Relaxed structures: I-4 Ni3P(110) on I4/mcm Hf2Si(001)

3 cells of Ni3P(110) on 2 of Hf2Si(001), with [1-1-3] along [110]; the film is strained by +4.5% and +1.0% in the plane and −2.2% along its normal. The learned potential PET-MAD placed the film on the substrate, for up to three pairs of terminations. DFT then relaxed up to 6 Å on each side of the interface, with the rest of the substrate held and the rest of the film rigid, and the same atoms of each slab alone.

The interface (40 Hf, 72 Ni, 24 P and 20 Si atoms), relaxed in r2SCAN+rVV10:
156
Lattice="6.5379 6.5379 0 -6.5379 6.5379 0 0 0 38.4" pbc="T T F"
Si -0.002 0.005 7.264
Si -3.267 3.27 7.263
Si -0.002 6.543 7.264
Si -3.266 9.808 7.263
Hf -1.093 2.179 8.408
Hf 1.094 4.365 8.399
Hf -2.176 5.445 8.401
Hf 4.362 5.445 8.401
Hf -4.364 7.632 8.402
Hf 2.174 7.632 8.402
Hf -1.093 8.716 8.408
Hf 1.094 10.903 8.399
Si 0 0 9.713
Si -3.271 3.271 9.713
Si 3.267 3.271 9.713
Si 0 6.537 9.713
Hf 1.018 2.25 10.987
Hf -1.019 4.287 10.986
Hf -4.289 5.52 10.988
Hf 2.249 5.52 10.988
Hf -2.252 7.557 10.985
Hf 4.286 7.557 10.985
Hf 1.018 8.788 10.987
Hf -1.019 10.824 10.986
Si 0 0 12.298
Si -3.269 3.269 12.298
Si 3.269 3.269 12.298
Si 0 6.538 12.298
Hf -1.023 2.246 13.588
Hf 1.023 4.292 13.588
Hf -2.246 5.515 13.588
Hf 4.292 5.515 13.588
Hf -4.292 7.561 13.588
Hf 2.246 7.561 13.588
Hf -1.023 8.784 13.588
Hf 1.023 10.829 13.588
Si -3.264 9.807 14.847
Si 3.265 9.807 14.845
Si -0.008 6.532 14.86
Si -0.001 13.073 14.859
Hf 0.999 8.804 16.126
Hf 1.043 2.235 16.169
Hf -1.02 4.262 16.157
Hf -4.308 5.503 16.17
Hf 2.262 5.505 16.153
Hf -2.277 7.556 16.166
Hf 4.306 7.564 16.18
Hf -1.034 10.849 16.196
Si -0.032 6.528 17.35
Si 3.229 9.805 17.508
Si 3.266 3.284 17.55
Si -6.518 6.548 17.585
Hf 2.106 7.609 18.582
Hf -1.047 2.258 18.686
Hf 1.113 4.44 18.694
Hf -2.148 5.396 18.696
Hf -4.233 7.544 18.747
Hf -1.104 8.715 18.69
Hf 4.307 5.504 18.816
Hf 1.011 10.892 18.862
Ni 3.138 9.777 20.004
Ni -3.297 9.741 20.077
Ni -6.378 6.62 20.16
P 1.021 2.254 20.692
Ni -3.911 5.581 20.713
Ni 0.565 8.58 20.668
Ni -0.051 4.195 20.819
Ni -1.031 10.861 20.808
P 1.084 6.35 20.856
Ni -1.263 6.628 20.884
Ni 3.035 7.503 20.853
Ni -1.443 2.196 21.139
P -2.087 4.47 21.352
P 4.88 6.482 21.393
P -1.714 8.79 21.355
Ni 2.914 5.209 21.521
Ni -3.708 7.753 21.609
P 1.701 10.222 21.61
Ni 0.199 1.1 22.494
Ni 1.424 3.358 22.64
Ni 0.12 5.564 22.691
Ni -5.244 5.528 22.781
Ni 1.492 7.713 22.802
Ni -0.066 9.763 22.756
Ni -2.708 9.826 23.038
Ni -2.759 5.599 23.087
Ni -1.286 3.467 23.206
Ni 5.173 5.427 23.241
Ni -1.322 7.666 23.245
Ni 3.971 7.697 23.154
Ni 2.435 9.867 23.723
Ni 2.466 5.454 23.972
Ni -4.147 7.631 23.999
P 0.46 2.308 24.308
P 0.524 6.666 24.42
P 0.398 11.012 24.428
Ni 0.075 0.162 24.917
P -2.406 4.31 24.909
P 4.173 6.477 24.945
P -2.405 8.631 24.913
Ni 0.126 4.494 24.973
Ni 0.118 8.803 25.004
Ni 2.289 3.304 25.239
Ni -1.706 2.154 25.289
Ni -4.275 5.476 25.256
Ni -1.742 6.423 25.305
Ni 2.351 7.71 25.258
Ni -1.772 10.76 25.319
Ni 0.432 2.108 26.576
Ni 2.948 5.51 26.649
Ni 0.432 6.467 26.576
Ni -3.59 7.69 26.649
Ni 2.948 9.869 26.649
Ni 0.432 10.825 26.576
Ni -1.344 4.446 26.933
Ni 5.194 6.625 26.933
Ni -1.344 8.805 26.933
P 1.086 4.315 27.004
P -5.452 6.494 27.004
P 1.086 8.674 27.004
P -1.746 2.311 27.499
P -1.746 6.67 27.499
P -1.746 11.028 27.499
Ni 2.866 3.292 27.834
Ni -3.672 5.471 27.834
Ni 2.866 7.65 27.834
Ni 0.081 3.352 28.736
Ni 0.081 7.71 28.736
Ni 0.081 12.069 28.736
Ni 1.399 5.495 28.872
Ni -5.139 7.674 28.872
Ni 1.399 9.853 28.872
Ni -2.66 3.352 29.128
Ni 3.878 5.531 29.128
Ni -2.66 7.71 29.128
Ni -1.318 5.506 29.18
Ni 5.22 7.685 29.18
Ni -1.317 9.865 29.18
Ni 2.576 3.17 30.22
Ni -3.962 5.35 30.22
Ni 2.576 7.529 30.22
P 0.705 4.301 30.707
P -5.833 6.48 30.707
P 0.705 8.66 30.707
Ni 0.097 2.123 30.95
P -2.16 6.438 31.03
Ni 0.097 6.482 30.95
P 4.378 8.617 31.03
P -2.16 10.797 31.03
Ni 0.097 10.84 30.95
Ni -1.458 4.218 31.17
Ni 2.528 5.4 31.168
Ni 5.079 6.397 31.17
Ni -4.01 7.579 31.168
Ni -1.459 8.576 31.17
Ni 2.528 9.758 31.168

The strained slab of I-4 Ni3P(110) alone (72 Ni and 24 P atoms), relaxed in r2SCAN+rVV10:
96
Lattice="6.5379 6.5379 0 -6.5379 6.5379 0 0 0 24" pbc="T T F"
Ni 2.699 3.211 6.78
Ni 0.135 4.208 6.801
Ni -3.839 5.39 6.78
Ni 2.699 7.57 6.78
Ni 0.135 8.566 6.801
Ni 0.135 12.925 6.801
P 0.85 2.064 6.909
P 0.851 6.423 6.909
P 0.85 10.781 6.909
Ni -1.395 2.094 7.002
Ni -1.395 6.453 7.002
Ni -1.396 10.811 7.002
P -2.032 4.271 7.21
P 4.506 6.451 7.211
P -2.032 8.63 7.211
Ni 2.64 5.33 7.715
Ni -3.898 7.509 7.715
Ni 2.64 9.688 7.715
Ni 0.016 1.148 8.779
Ni 1.342 3.34 8.828
Ni -5.196 5.519 8.828
Ni 0.016 5.507 8.779
Ni 1.342 7.698 8.828
Ni 0.015 9.866 8.779
Ni -2.712 5.49 9.06
Ni 3.826 7.67 9.06
Ni -2.712 9.849 9.06
Ni -1.37 3.352 9.171
Ni 5.169 5.531 9.172
Ni -1.369 7.71 9.171
Ni 2.429 5.422 10.109
Ni -4.108 7.601 10.109
Ni 2.429 9.781 10.11
P 0.516 2.251 10.473
P 0.516 6.61 10.473
P 0.516 10.968 10.473
P -2.349 4.294 10.913
P 4.189 6.474 10.913
P -2.349 8.653 10.913
Ni 0.077 4.396 11.019
Ni -6.461 6.575 11.019
Ni 0.077 8.755 11.019
Ni -1.726 2.084 11.318
Ni 2.325 3.283 11.346
Ni -4.212 5.463 11.346
Ni -1.726 6.442 11.318
Ni 2.326 7.642 11.346
Ni -1.726 10.801 11.318
Ni 0.419 2.078 12.624
Ni 0.419 6.437 12.624
Ni 0.419 10.795 12.624
Ni 2.935 5.48 12.697
Ni -3.603 7.66 12.697
Ni 2.935 9.839 12.697
Ni -1.357 4.416 12.981
Ni 5.181 6.596 12.981
Ni -1.357 8.775 12.981
P 1.073 4.285 13.053
P -5.464 6.465 13.053
P 1.074 8.644 13.053
P -1.758 2.281 13.547
P -1.759 6.64 13.547
P -1.758 10.998 13.547
Ni 2.853 3.262 13.882
Ni -3.685 5.441 13.882
Ni 2.853 7.62 13.882
Ni 0.068 3.322 14.784
Ni 0.068 7.681 14.784
Ni 0.068 12.039 14.784
Ni 1.386 5.465 14.92
Ni -5.152 7.644 14.92
Ni 1.386 9.823 14.92
Ni -2.673 3.322 15.176
Ni -1.33 5.476 15.228
Ni 3.865 5.501 15.176
Ni -2.673 7.68 15.176
Ni 5.207 7.655 15.228
Ni -1.33 9.835 15.228
Ni 2.563 3.14 16.268
Ni -3.975 5.32 16.268
Ni 2.563 7.499 16.268
P 0.692 4.271 16.756
P -5.846 6.45 16.756
P 0.692 8.63 16.756
Ni 0.084 2.093 16.998
Ni 0.084 6.452 16.998
Ni 0.084 10.81 16.998
P -2.172 6.408 17.078
P 4.365 8.588 17.078
P -2.172 10.767 17.078
Ni -1.471 4.188 17.219
Ni 2.515 5.37 17.216
Ni 5.066 6.367 17.219
Ni -4.023 7.549 17.216
Ni -1.471 8.546 17.219
Ni 2.515 9.728 17.216

The interface (40 Hf, 72 Ni, 24 P and 20 Si atoms), relaxed in r2SCAN+rVV10:
156
Lattice="6.5379 6.5379 0 -6.5379 6.5379 0 0 0 38.4" pbc="T T F"
Si -3.263 3.272 7.121
Si -3.263 9.809 7.121
Hf -1.093 2.21 8.339
Hf 1.098 4.335 8.332
Hf -2.211 5.446 8.338
Hf 4.327 5.446 8.338
Hf -4.334 7.634 8.332
Hf 2.204 7.634 8.332
Hf -1.093 8.748 8.339
Hf 1.098 10.873 8.332
Si 0.001 0 9.531
Si 0.001 6.538 9.531
Si -3.27 3.27 9.592
Si 3.268 3.27 9.592
Hf 1.019 2.244 10.836
Hf -1.017 4.294 10.835
Hf -4.294 5.521 10.838
Hf 2.244 5.521 10.838
Hf -2.245 7.556 10.832
Hf 4.293 7.556 10.832
Hf 1.019 8.781 10.836
Hf -1.017 10.832 10.835
Si 0.001 0 12.131
Si 0.001 6.538 12.131
Si -3.267 3.269 12.165
Si -3.267 9.807 12.165
Hf -1.023 2.246 13.438
Hf 1.023 4.292 13.438
Hf -2.246 5.515 13.438
Hf 4.292 5.515 13.438
Hf -4.292 7.561 13.438
Hf 2.246 7.561 13.438
Hf -1.023 8.784 13.438
Hf 1.023 10.829 13.438
Si -3.26 3.26 14.698
Si 3.257 3.268 14.713
Si 0.008 6.542 14.728
Si 6.52 6.526 14.703
Hf 0.983 2.249 15.959
Hf -1.029 4.319 16.037
Hf -4.282 5.517 15.967
Hf 2.23 5.505 16.034
Hf 4.282 7.544 16.011
Hf -2.232 7.572 16.025
Hf -1.044 10.79 15.995
Hf 1.04 8.761 16.05
Si 3.294 9.778 17.235
Si -0.05 13.023 17.194
Si 3.236 3.258 17.29
Si 0.045 6.565 17.409
Hf 0.972 4.303 18.536
Hf -4.512 7.561 18.454
Hf 1.085 10.893 18.511
Hf 4.421 5.403 18.647
Hf -2.237 5.703 18.596
Hf -1.053 8.763 18.567
Hf -1.034 1.994 18.735
Hf 2.241 7.583 18.853
Si -3.096 3.469 19.517
Si 3.115 3.19 19.804
Ni 0.001 6.388 20.229
Ni 0.9 2.38 20.512
Ni 2.487 5.367 20.596
Ni -4.423 5.489 20.648
P -6.202 6.763 20.722
Ni -0.153 10.819 20.705
Ni -3.59 7.67 20.799
P 0.471 8.563 20.754
Ni -1.605 4.353 20.905
Ni 4.581 6.801 20.891
P 0.6 4.406 21.164
Ni -1.683 9.044 21.162
Ni 2.15 9.757 21.165
P -1.963 6.509 21.43
P 4.358 4.657 21.591
P 4.158 8.82 21.575
Ni 2.242 7.462 21.814
Ni 2.57 3.297 22.073
Ni -0.321 7.581 22.595
Ni -0.438 12.202 22.62
Ni 1.103 1.118 22.718
Ni -0.387 3.166 22.683
Ni 0.942 5.506 22.958
Ni 0.757 10.019 22.989
Ni -2.979 7.665 23.189
Ni -3.259 3.318 23.31
Ni -1.81 5.375 23.295
Ni 3.327 5.574 23.259
Ni 4.697 7.673 23.358
Ni -1.802 9.928 23.429
Ni -4.573 5.473 23.944
Ni 1.841 7.646 24.197
Ni 1.826 3.237 24.279
P 0.051 0.142 24.435
P -0.092 4.391 24.492
P -0.114 8.781 24.482
P -2.866 6.415 24.999
Ni -0.44 6.62 25.039
Ni -0.412 2.235 25.089
P 3.628 4.299 25.075
P 3.631 8.615 25.075
Ni -0.365 11.099 25.054
Ni -2.247 4.234 25.434
Ni 1.772 5.481 25.42
Ni 4.309 6.428 25.437
Ni -4.702 7.606 25.384
Ni -2.25 8.589 25.44
Ni 1.764 9.859 25.397
Ni -0.068 4.257 26.697
Ni -0.068 8.616 26.697
Ni -0.068 12.975 26.697
Ni 2.449 3.301 26.769
Ni -4.089 5.48 26.769
Ni 2.449 7.66 26.769
P 0.587 2.106 27.125
Ni -1.843 2.237 27.053
P 0.587 6.465 27.125
Ni -1.844 6.596 27.053
P 0.587 10.823 27.125
Ni -1.843 10.954 27.053
P -2.245 4.46 27.619
P 4.293 6.64 27.619
P -2.245 8.819 27.619
Ni 2.367 5.441 27.955
Ni -4.171 7.62 27.955
Ni 2.367 9.8 27.955
Ni -0.418 1.143 28.857
Ni -0.418 5.501 28.857
Ni -0.418 9.86 28.857
Ni 0.9 3.285 28.992
Ni 0.9 7.644 28.992
Ni 0.9 12.003 28.992
Ni -3.16 5.501 29.249
Ni 3.378 7.68 29.249
Ni -3.16 9.86 29.249
Ni -1.817 3.297 29.3
Ni 4.721 5.476 29.3
Ni -1.817 7.655 29.3
Ni 2.076 5.32 30.34
Ni -4.462 7.499 30.34
Ni 2.076 9.678 30.34
P 0.206 2.092 30.828
P 0.206 6.45 30.828
P 0.206 10.809 30.828
Ni -0.403 4.272 31.071
Ni 6.135 6.452 31.071
Ni -0.403 8.631 31.071
P -2.659 4.229 31.151
P 3.879 6.408 31.151
P -2.659 8.588 31.151
Ni -1.958 2.008 31.291
Ni 2.028 3.19 31.288
Ni -4.51 5.37 31.288
Ni -1.958 6.367 31.291
Ni 2.028 7.549 31.288
Ni -1.958 10.725 31.291

The interface (40 Hf, 72 Ni, 24 P and 20 Si atoms), relaxed in r2SCAN+rVV10:
156
Lattice="6.5379 6.5379 0 -6.5379 6.5379 0 0 0 38.4" pbc="T T F"
Hf -2.206 7.6 7.547
Hf 4.332 7.6 7.547
Hf 1.061 2.208 7.55
Hf -1.063 4.332 7.55
Hf -4.329 5.481 7.553
Hf 2.209 5.481 7.553
Hf 1.061 8.745 7.55
Hf -1.063 10.87 7.55
Si -0.001 0 8.77
Si -3.268 3.268 8.77
Si -0.001 6.538 8.77
Si -3.268 9.806 8.77
Hf -1.027 2.243 10.028
Hf 1.025 4.297 10.025
Hf -2.242 5.51 10.026
Hf 4.296 5.51 10.026
Hf -4.295 7.565 10.026
Hf 2.243 7.565 10.026
Hf -1.027 8.781 10.028
Hf 1.025 10.835 10.025
Si -3.268 3.268 11.335
Si -6.536 6.538 11.335
Si 0.002 6.538 11.335
Si -3.268 9.806 11.335
Hf 1.023 2.246 12.635
Hf -1.023 4.292 12.635
Hf -4.292 5.515 12.635
Hf 2.246 5.515 12.635
Hf -2.246 7.561 12.635
Hf 4.292 7.561 12.635
Hf 1.023 8.784 12.635
Hf -1.023 10.829 12.635
Si 3.273 3.292 13.905
Si 0.029 6.555 13.91
Si 3.258 9.777 13.903
Si -0.023 13.049 13.918
Hf -2.234 5.498 15.146
Hf -4.318 7.566 15.146
Hf -1.024 2.221 15.22
Hf 1.041 4.317 15.242
Hf -1.019 8.803 15.21
Hf 1.012 10.796 15.204
Hf 4.292 5.501 15.268
Hf 2.249 7.556 15.272
Si 3.242 3.303 16.495
Si 0.056 6.565 16.497
Si 3.261 9.759 16.473
Si -0.013 13.029 16.472
Hf -2.31 7.499 17.491
Hf -1.048 4.343 17.628
Hf -4.25 5.481 17.567
Hf 0.968 2.193 17.68
Hf 4.437 7.625 17.899
Hf -1.111 10.852 17.959
Hf 2.234 5.476 18.116
Hf 1.086 8.729 18.085
Si -3.194 3.434 18.941
Si -0.327 6.577 18.897
Si -3.395 9.474 18.894
Si -6.148 6.453 19.061
Ni -1.493 8.373 19.835
Ni -2.425 5.559 19.878
Ni 1.462 11.107 19.935
Ni 4.889 6.13 19.973
Ni -1.176 3.287 20.115
Ni 1.389 2.591 20.366
Ni 1.179 6.896 20.437
Ni 3.304 8.192 20.423
P -0.471 10.187 20.488
Ni 3.846 4.039 20.631
P -0.476 1.347 20.709
P -0.354 5.267 20.837
P 3.074 6.057 21.131
P -3.279 8.06 21.095
Ni -5.131 6.779 21.242
P -3.519 3.763 21.261
Ni 1.111 9.104 21.481
Ni 1.502 4.623 21.569
Ni -1.554 9.053 22.235
Ni -1.838 4.695 22.271
Ni 4.804 6.999 22.278
Ni -0.397 11.401 22.319
Ni -0.391 6.902 22.429
Ni -0.252 2.665 22.474
Ni 2.241 2.573 22.778
Ni -4.557 4.785 22.838
Ni 2.039 6.984 22.836
Ni -3.094 6.855 22.889
Ni 3.541 4.798 22.982
Ni 3.419 9.064 22.971
Ni -5.872 6.908 23.643
Ni 0.587 4.715 23.776
Ni 0.598 9.043 23.8
P -1.291 10.276 24.032
P -1.271 1.566 24.072
P -1.339 5.89 24.071
P 2.38 5.714 24.631
P -4.134 7.885 24.608
Ni -1.698 8.092 24.626
P 2.37 10.07 24.645
Ni -1.661 3.722 24.658
Ni 4.924 5.96 24.651
Ni 0.554 2.545 24.983
Ni 3.033 3.504 25.011
Ni -3.507 5.679 25.013
Ni 0.51 6.909 25
Ni 3.024 7.841 25.028
Ni 0.518 11.285 24.97
Ni -1.332 1.345 26.277
Ni 1.185 4.747 26.349
Ni -1.332 5.703 26.277
Ni -5.353 6.926 26.349
Ni 1.185 9.105 26.349
Ni -1.332 10.062 26.277
Ni -3.107 3.683 26.634
Ni 3.431 5.862 26.634
Ni -3.107 8.041 26.634
P -0.677 3.552 26.705
P -0.677 7.91 26.705
P -0.677 12.269 26.705
P 3.029 3.727 27.199
P -3.509 5.906 27.199
P 3.029 8.085 27.199
Ni 1.103 2.528 27.535
Ni 1.103 6.887 27.535
Ni 1.103 11.245 27.535
Ni -1.682 2.588 28.437
Ni -1.682 6.947 28.437
Ni -1.682 11.306 28.437
Ni -0.364 0.373 28.573
Ni -0.364 4.731 28.573
Ni -0.364 9.09 28.573
Ni 2.114 4.768 28.829
Ni -4.424 6.947 28.829
Ni 2.114 9.126 28.829
Ni -3.081 4.743 28.881
Ni 3.457 6.922 28.881
Ni -3.081 9.101 28.881
Ni 0.812 2.407 29.921
Ni 0.812 6.766 29.921
Ni 0.812 11.124 29.921
P -1.058 3.538 30.408
P 5.48 5.717 30.408
P -1.058 7.896 30.408
P 2.615 3.495 30.731
P -3.923 5.675 30.731
Ni -1.667 5.718 30.651
P 2.615 7.854 30.731
Ni 4.871 7.898 30.651
Ni -1.667 10.077 30.651
Ni -3.222 3.454 30.871
Ni 0.764 4.636 30.869
Ni 3.316 5.633 30.871
Ni -5.773 6.816 30.869
Ni -3.222 7.813 30.871
Ni 0.765 8.995 30.869
